Relaxed surfaces of SnCa7Te8F48 (R3m)

Miller indices refer to the conventional cell with roughly a = 12.1 Å, c = 29.2 Å. A slab's termination, or an adsorbate's site, needn't be the most stable one. Unless it was free, the lattice is the bulk crystal's, which may come from another functional.

A (01-12) slab (14 Ca, 96 F, 2 Sn and 16 Te atoms), relaxed in r2SCAN with the first 64 atoms held:
128
Lattice="12.0566 0 0 0 12.1901 0 0 0 32.2408" pbc="T T F"
F 3.29 3.077 12.069
F 9.057 3.227 12.083
F 9.057 8.963 12.083
F 3.29 9.113 12.069
F 11.402 1.516 13.505
F 11.402 10.674 13.505
F 5.094 4.435 13.604
F 5.094 7.755 13.604
F 1.498 4.43 13.771
Ca 6.431 6.095 13.823
F 1.498 7.76 13.771
Ca 6.035 0 13.904
F 2.067 1.79 13.9
F 4.617 1.765 13.915
Ca 0.076 6.095 13.86
F 2.067 10.4 13.9
F 4.617 10.425 13.915
F 7.656 1.651 13.963
Te 9.27 2.929 14.033
F 10.402 4.557 13.953
F 10.402 7.633 13.953
Te 9.27 9.261 14.033
F 7.656 10.54 13.963
Te 3.265 3.214 14.051
F 7.901 4.232 14.091
F 7.901 7.958 14.091
Te 3.265 8.976 14.051
Sn 11.124 0 14.783
F 0.879 0 15.637
F 6.773 6.095 15.939
F 5.844 0 16.085
F 9.177 3.155 16.079
F 11.92 6.095 16.082
F 9.177 9.035 16.079
F 3.215 2.732 16.159
F 3.215 9.458 16.159
Te 6.177 6.095 18.103
Te 0.175 0 18.152
Te 6.422 0 18.164
F 7.668 4.783 18.159
Te 0.387 6.095 18.169
F 7.668 7.407 18.159
F 4.941 1.279 18.319
Ca 3.298 2.908 18.342
F 10.957 4.789 18.309
F 10.957 7.401 18.309
Ca 3.298 9.282 18.342
F 4.941 10.911 18.319
F 10.846 1.504 18.4
Ca 9.261 3.191 18.392
Ca 9.261 8.999 18.392
F 10.846 10.686 18.4
F 1.608 1.33 18.492
F 1.615 4.363 18.518
F 4.898 4.397 18.5
F 1.615 7.827 18.518
F 4.898 7.793 18.5
F 1.608 10.86 18.492
F 7.617 1.754 18.552
F 7.617 10.436 18.552
F 0.123 0 20.043
F 6.419 6.095 19.954
F 6.234 0 20.118
F 0.221 6.095 20.145
F 0.259 6.13 7.744
F 7.661 4.506 8.491
F 4.868 1.356 8.645
F 4.774 7.656 9.2
Te 0.235 12.181 9.24
F 2.15 4.313 9.254
F 7.843 10.556 9.378
F 1.65 10.73 9.373
F 10.918 10.688 9.406
F 1.709 1.293 9.549
F 10.878 1.396 9.519
F 10.718 4.749 9.476
F 11.009 7.391 9.476
Te 0.314 5.984 9.645
Te 6.417 5.952 9.587
F 7.912 7.352 9.632
F 1.542 7.632 9.652
Te 6.151 0.104 9.79
Ca 3.511 2.804 9.902
Ca 8.995 3.361 9.875
Ca 3.294 9.059 9.908
Ca 9.315 9.106 9.901
F 7.474 1.662 10
F 5.244 4.371 9.982
F 4.656 10.938 9.95
F 7.641 5.076 10.826
F 5.077 1.122 11.024
F 0.221 12.068 11.063
F 5.881 6.613 11.29
F 6.758 11.693 11.53
F 11.763 6.307 11.612
F 3.476 2.694 20.505
F 8.441 4.076 20.531
F 9.541 8.641 20.469
F 3.257 9.552 20.525
F 10.087 2.434 20.667
F 7.786 1.777 21.895
F 10.636 4.678 22.016
Te 9.182 3.263 22.148
F 1.712 2.119 22.311
Ca 0.022 6.447 22.349
F 1.865 10.621 22.305
Ca 6.04 0.335 22.364
F 1.626 8.059 22.372
F 10.807 10.788 22.47
Te 3.148 3.41 22.584
F 5.054 6.984 22.642
Te 3.218 9.328 22.583
Te 9.162 9.507 22.587
F 4.377 11.002 22.62
F 4.349 1.84 22.81
F 1.484 4.894 22.75
F 7.537 5.03 22.845
F 10.581 8.125 22.828
Ca 0.188 0.324 22.876
F 7.458 11.05 22.936
F 10.496 1.943 22.999
F 7.985 8.027 23.06
F 4.938 4.334 23.551
Sn 6.176 6.035 24.005
F 2.746 3.128 24.384
F 2.771 9.554 24.408
F 9.381 9.742 24.428
F 0.759 0.217 24.742

A (10-14) slab (14 Ca, 96 F, 2 Sn and 16 Te atoms), relaxed in r2SCAN with the first 48 atoms held:
128
Lattice="12.1901 0 0 0 17.1452 0 0 0 27.0751" pbc="T T F"
F 0 1.538 11.484
F 0 10.41 11.623
Ca 0 8.289 11.931
Te 6.095 4.062 12.016
Te 6.095 12.629 12.008
F 0 14.419 12.039
Te 0 4.042 12.227
F 6.095 6.035 12.212
F 6.095 14.581 12.227
F 0 5.931 12.308
Ca 6.095 8.364 12.329
Te 0 12.564 12.252
Ca 6.095 16.894 12.259
F 6.095 1.966 12.506
F 6.095 10.542 12.554
F 1.516 16.527 12.983
F 10.674 16.527 12.983
Sn 0 0.656 13.282
F 1.66 8.049 13.265
F 10.53 8.049 13.265
F 4.789 4.178 13.504
F 7.401 4.178 13.504
F 4.816 12.761 13.492
F 7.374 12.761 13.492
F 1.698 12.942 13.538
F 10.492 12.942 13.538
F 1.504 4.268 13.616
F 10.686 4.268 13.616
F 4.33 8.352 13.746
F 7.86 8.352 13.746
F 4.557 16.96 13.991
F 7.633 16.96 13.991
F 3.018 6.486 15.044
F 9.172 6.486 15.044
Te 2.881 8.468 15.101
Te 9.309 8.468 15.101
Ca 3.187 12.759 15.135
Ca 9.003 12.759 15.135
Te 2.929 17.022 15.123
Te 9.261 17.022 15.123
F 3.155 1.921 15.248
F 9.035 1.921 15.248
Ca 3.191 4.235 15.2
Ca 8.999 4.235 15.2
F 3.363 10.575 15.184
F 8.827 10.575 15.184
F 3.227 15.069 15.306
F 8.963 15.069 15.306
F 7.267 15.382 6.774
F 1.94 0.025 7.631
F 4.617 4.212 7.772
F 7.062 7.659 8.141
F 6.349 0.037 8.331
Ca 5.751 5.977 8.401
F 10.083 10.272 8.396
F 8.894 16.593 8.417
F 8.802 14.021 8.451
F 1.947 10.706 8.629
F 3.18 14.913 8.697
Te 7.371 15.592 8.661
F 4.439 10.972 8.853
Te 3.34 17.008 8.911
F 7.602 10.324 8.991
F 3.693 6.329 9.094
F 3.062 1.814 9.289
Ca 3.063 4.187 9.25
Te 8.897 8.829 9.296
Te 3.265 9.372 9.334
Ca 9.206 12.111 9.448
Ca 2.966 12.76 9.37
F 6.66 4.878 9.995
F 2.001 16.727 10.137
F 10.534 8.023 10.182
F 1.802 8.437 10.216
F 4.707 8.632 10.505
F 7.515 16.461 10.583
F 1.33 4.386 10.717
F 7.719 8.133 10.724
F 9.245 10.084 10.732
F 1.282 12.701 10.725
F 10.892 12.653 10.741
F 4.475 16.902 10.677
F 3.089 10.496 10.835
F 4.41 13.324 10.803
F 10.849 4.326 10.892
F 7.842 13.064 10.879
F 4.291 4.065 11.089
F 7.892 8.296 16.321
F 4.265 8.282 16.351
F 6.095 1.942 16.549
F 4.974 12.853 16.537
F 4.227 17.09 16.506
F 7.984 17.094 16.526
F 1.524 7.883 16.618
F 10.6 13.069 16.603
F 6.265 14.917 16.629
F 1.742 12.938 16.726
F 1.703 4.283 16.769
F 10.499 4.299 16.76
F 10.578 8.08 16.816
F 1.713 16.908 16.782
F 10.504 16.879 16.766
F 4.731 3.975 16.911
F 7.47 3.968 16.927
F 7.556 12.828 16.951
Ca 6.077 16.856 17.872
Te 6.092 3.096 18.05
Te 12.102 12.419 18.011
Te 5.987 13.548 18.021
Te 0.003 3.88 18.121
F 0.013 5.819 18.205
Ca 0.146 8.327 18.195
F 0.093 14.442 18.238
Ca 0.009 16.652 18.162
F 11.517 10.366 18.405
F 4.58 14.9 18.364
F 4.82 1.681 18.623
F 7.349 1.678 18.631
F 0.002 1.502 18.77
F 1.921 9.512 18.95
F 4.33 12.11 18.933
F 7.051 15.191 18.949
F 10.721 12.737 19.251
F 4.737 9.322 19.421
F 1.31 4.005 19.483
F 10.882 4.018 19.479
F 1.092 12.38 19.524
Sn 3.386 10.56 20.096

A (0001) slab (14 Ca, 96 F, 2 Sn and 16 Te atoms), relaxed in r2SCAN with the first 76 atoms held:
128
Lattice="12.1901 0 0 -6.095 10.5569 0 0 0 34.5984" pbc="T T F"
F 1.306 0.754 12.268
F 10.884 0.754 12.268
F -1.863 5.962 12.287
F 1.863 5.962 12.287
F 6.095 9.049 12.268
F 0 9.189 12.287
F 4.591 0.745 12.411
F 7.599 0.745 12.411
F 2.94 3.603 12.411
F 9.25 3.603 12.411
F 4.445 6.209 12.411
F 7.746 6.209 12.411
Ca 0 7.038 13.324
Ca 2.904 1.676 13.693
Ca 9.286 1.676 13.693
Ca 6.095 7.204 13.693
F 0 5.121 14.281
F -1.66 7.997 14.281
F 1.66 7.997 14.281
F -1.312 2.796 14.85
F 1.312 2.796 14.85
F -4.33 8.023 14.85
F 4.33 8.023 14.85
F -3.018 10.296 14.85
F 3.018 10.296 14.85
F 4.341 2.506 15.121
F 7.849 2.506 15.121
F 6.095 5.544 15.121
Te 6.095 3.519 15.865
Te 0 3.711 16.028
Te -2.881 8.701 16.028
Te 2.881 8.701 16.028
F 0 2.067 16.912
F -4.305 9.523 16.912
F 4.305 9.523 16.912
F 6.095 2.042 17.159
F 4.816 4.258 17.159
F 7.374 4.258 17.159
F -1.698 4.135 17.299
F 1.698 4.135 17.299
F -3.363 7.019 17.299
F 3.363 7.019 17.299
F -1.665 9.96 17.299
F 1.665 9.96 17.299
Ca 6.095 0.161 18.506
Ca 3.187 5.198 18.506
Ca 9.003 5.198 18.506
F 1.516 0.875 18.891
F 10.674 0.875 18.891
F 6.095 8.806 18.891
Sn 0 0 19.864
F 4.557 1.095 19.965
F 7.633 1.095 19.965
F 3.227 3.399 19.965
F 8.963 3.399 19.965
F -1.732 6.038 19.975
F 1.732 6.038 19.975
F 4.765 6.062 19.965
F 7.425 6.062 19.965
F 0 9.038 19.975
Te 0 7.038 20.769
Te 2.929 1.691 20.931
Te 9.261 1.691 20.931
Te 6.095 7.175 20.931
F 4.232 2.443 22.077
F 7.958 2.443 22.077
F 0 5.53 22.057
F 6.095 5.67 22.077
F -1.306 7.792 22.057
F 1.306 7.792 22.057
F 3.155 0.084 22.2
F 9.035 0.084 22.2
F 1.651 2.69 22.2
F 10.54 2.69 22.2
F 4.591 7.782 22.2
F 7.599 7.782 22.2
F 1.265 4.505 7.423
F -2.826 7.209 7.423
F 1.562 9.4 7.423
Ca 0.03 3.816 8.803
Ca -2.805 8.623 8.803
Ca 2.775 8.675 8.803
F -0.093 1.893 9.911
F 4.502 9.53 9.911
F -4.409 9.691 9.911
F -1.555 4.816 10.064
F 2.702 6.802 10.064
F -1.146 9.496 10.064
F 7.383 2.488 10.309
F 4.558 2.919 10.309
F 6.344 5.15 10.309
F 1.506 4.407 10.393
F -3.032 7.049 10.393
F 1.526 9.658 10.393
Te 0 0 10.982
Te 6.148 0.151 11.174
Te 3.151 5.157 11.174
Te 8.985 5.249 11.174
Sn 6.095 3.519 11.468
Ca 6.095 3.519 23.274
Ca -0.119 3.718 23.578
F -2.552 4.608 23.607
F 3.38 6.043 23.607
Ca 2.934 8.595 23.578
Ca -2.816 8.801 23.578
F -0.828 10.463 23.607
F 6.552 1.802 24.577
F 4.379 3.982 24.577
F 1.656 4.633 24.601
F 7.354 4.773 24.577
F -2.911 6.806 24.601
F 1.255 9.675 24.601
F -0.055 2.107 24.885
F 4.298 9.456 24.885
F -4.243 9.551 24.885
Te 5.808 0.109 25.416
Te 9.192 4.975 25.416
Te 3.286 5.473 25.416
F 4.158 1.054 25.507
F 9.198 3.074 25.507
F -1.039 4.955 25.464
F 4.929 6.428 25.507
F 2.323 7.179 25.464
F -1.284 8.979 25.464
Te 0 0 25.794
F 10.863 0.708 26.934
F 1.277 0.796 26.934
F 6.146 9.053 26.934
